Relaxed structures from a DFT study of the Si vacancy on Si-terminated B20 RhSi(110)

They can include metastable forms and reference structures, such as a clean host or a free molecule. Learned potentials proposed many of the starting structures, and made any amorphous part.

A slab (Rh48Si43), relaxed in r2SCAN with the first 40 atoms held:
91
Lattice="9.3657 -6.6226 0 9.3657 6.6226 0 0 0 24" pbc="T T F"
Si 10.105 -4.358 6.5
Rh 3.968 -2.301 6.5
Rh 8.651 -2.301 6.5
Rh 13.334 -2.301 6.5
Si 5.423 2.265 6.5
Si 10.105 2.265 6.5
Si 14.788 2.265 6.5
Rh 8.651 4.322 6.5
Rh 7.739 -4.967 7.145
Rh 3.056 1.656 7.145
Rh 7.739 1.656 7.145
Rh 12.422 1.656 7.145
Rh 0.715 0 7.511
Rh 5.397 0 7.511
Rh 10.08 0 7.511
Rh 14.763 0 7.511
Rh 6.31 -2.666 8.156
Rh 10.993 -2.666 8.156
Si 3.081 -0.609 8.156
Si 7.764 -0.609 8.156
Si 12.447 -0.609 8.156
Si 17.13 -0.609 8.156
Rh 6.31 3.956 8.156
Rh 10.992 3.956 8.156
Si 8.626 -3.311 8.765
Si 13.309 -3.311 8.765
Si 8.626 3.311 8.765
Si 13.309 3.311 8.765
Si 10.967 -4.967 9.202
Si 6.285 1.656 9.202
Si 10.967 1.656 9.202
Si 15.65 1.656 9.202
Rh 8.651 -5.612 9.811
Si 5.423 -1.046 9.811
Si 10.105 -1.046 9.811
Si 14.788 -1.046 9.811
Rh 3.968 1.011 9.811
Rh 8.651 1.011 9.811
Rh 13.334 1.011 9.811
Si 10.105 5.576 9.811
Rh 3.052 -1.658 10.41
Rh 7.727 -1.653 10.414
Rh 12.417 -1.649 10.423
Rh 7.736 4.967 10.425
Rh 5.396 -3.31 10.809
Rh 10.081 -3.29 10.809
Rh 5.389 3.321 10.806
Rh 10.079 3.319 10.801
Rh 1.636 0.674 11.438
Rh 6.312 0.673 11.441
Rh 10.988 0.662 11.436
Rh 15.696 0.671 11.427
Si 7.752 -3.947 11.45
Si 12.427 -3.928 11.466
Si 7.754 2.677 11.465
Si 12.446 2.668 11.462
Si 3.923 0.037 12.077
Si 8.587 0.017 12.054
Si 17.976 0.03 12.072
Si 13.238 0.005 12.156
Si 6.275 -1.66 12.512
Si 15.641 -1.673 12.496
Si 10.957 4.958 12.502
Si 10.989 -1.638 12.585
Rh 8.61 -2.383 12.998
Rh 3.957 -2.306 12.995
Rh 13.321 -2.347 13.022
Rh 8.646 4.258 13.014
Si 10.108 -4.415 13.323
Si 5.405 2.209 13.299
Si 10.098 2.176 13.317
Si 14.802 2.204 13.251
Rh 12.419 1.713 13.686
Rh 7.727 -4.956 13.821
Rh 3.047 1.644 13.812
Rh 7.681 1.681 13.831
Rh 0.614 -0.08 14.012
Rh 5.301 -0.07 14.035
Rh 9.853 -0.088 13.975
Rh 14.775 -0.071 13.973
Rh 10.956 -2.702 14.674
Rh 6.302 -2.646 14.7
Si 2.991 -0.601 14.674
Si 7.64 -0.588 14.694
Si 17.068 -0.578 14.694
Rh 6.32 4.007 14.697
Rh 10.999 3.986 14.71
Si 13.321 -3.169 15.196
Si 8.646 3.4 15.249
Si 13.326 3.405 15.205
Si 8.636 -3.179 15.252

A slab (Rh48Si43), relaxed in r2SCAN with the first 40 atoms held:
91
Lattice="9.3657 -6.6226 0 9.3657 6.6226 0 0 0 24" pbc="T T F"
Si 10.105 -4.358 6.5
Rh 3.968 -2.301 6.5
Rh 8.651 -2.301 6.5
Rh 13.334 -2.301 6.5
Si 5.423 2.265 6.5
Si 10.105 2.265 6.5
Si 14.788 2.265 6.5
Rh 8.651 4.322 6.5
Rh 7.739 -4.967 7.145
Rh 3.056 1.656 7.145
Rh 7.739 1.656 7.145
Rh 12.422 1.656 7.145
Rh 0.715 0 7.511
Rh 5.397 0 7.511
Rh 10.08 0 7.511
Rh 14.763 0 7.511
Rh 6.31 -2.666 8.156
Rh 10.993 -2.666 8.156
Si 3.081 -0.609 8.156
Si 7.764 -0.609 8.156
Si 12.447 -0.609 8.156
Si 17.13 -0.609 8.156
Rh 6.31 3.956 8.156
Rh 10.992 3.956 8.156
Si 8.626 -3.311 8.765
Si 13.309 -3.311 8.765
Si 8.626 3.311 8.765
Si 13.309 3.311 8.765
Si 10.967 -4.967 9.202
Si 6.285 1.656 9.202
Si 10.967 1.656 9.202
Si 15.65 1.656 9.202
Rh 8.651 -5.612 9.811
Si 5.423 -1.046 9.811
Si 10.105 -1.046 9.811
Si 14.788 -1.046 9.811
Rh 3.968 1.011 9.811
Rh 8.651 1.011 9.811
Rh 13.334 1.011 9.811
Si 10.105 5.576 9.811
Rh 3.059 -1.655 10.418
Rh 7.736 -1.654 10.398
Rh 7.731 4.968 10.428
Rh 12.417 -1.653 10.466
Rh 5.392 -3.305 10.802
Rh 10.08 -3.309 10.82
Rh 5.375 3.334 10.799
Rh 10.078 3.314 10.782
Si 7.739 -3.944 11.442
Rh 1.625 0.655 11.414
Rh 6.315 0.677 11.448
Rh 11.002 0.664 11.444
Rh 15.69 0.662 11.435
Si 12.458 -3.939 11.506
Si 7.729 2.679 11.464
Si 12.426 2.674 11.457
Si 3.938 0.04 12.069
Si 8.587 0.032 12.076
Si 13.293 0.015 12.083
Si 17.974 0.021 12.07
Si 6.264 -1.652 12.494
Si 10.944 -1.684 12.518
Si 15.635 -1.702 12.526
Si 10.964 4.968 12.492
Rh 3.963 -2.369 13.001
Rh 8.582 -2.35 12.982
Rh 8.686 4.24 12.985
Rh 13.343 -2.379 13.104
Si 10.12 -4.416 13.266
Si 10.114 2.185 13.293
Si 14.79 2.199 13.275
Si 5.38 2.251 13.524
Rh 3.03 1.589 13.731
Rh 7.714 -4.948 13.822
Rh 12.405 1.619 13.82
Rh 7.698 1.663 13.848
Rh 0.597 -0.069 14.011
Rh 5.29 -0.084 14.032
Rh 9.948 -0.076 14.011
Rh 14.7 -0.081 14.007
Si 12.405 -0.681 14.616
Rh 6.308 -2.635 14.699
Rh 10.897 -2.622 14.666
Si 2.995 -0.59 14.682
Si 7.657 -0.587 14.676
Si 17.086 -0.513 14.741
Rh 11.035 3.988 14.686
Rh 6.514 4.106 14.738
Si 8.613 -3.173 15.227
Si 8.739 3.404 15.226
Si 13.34 3.391 15.235
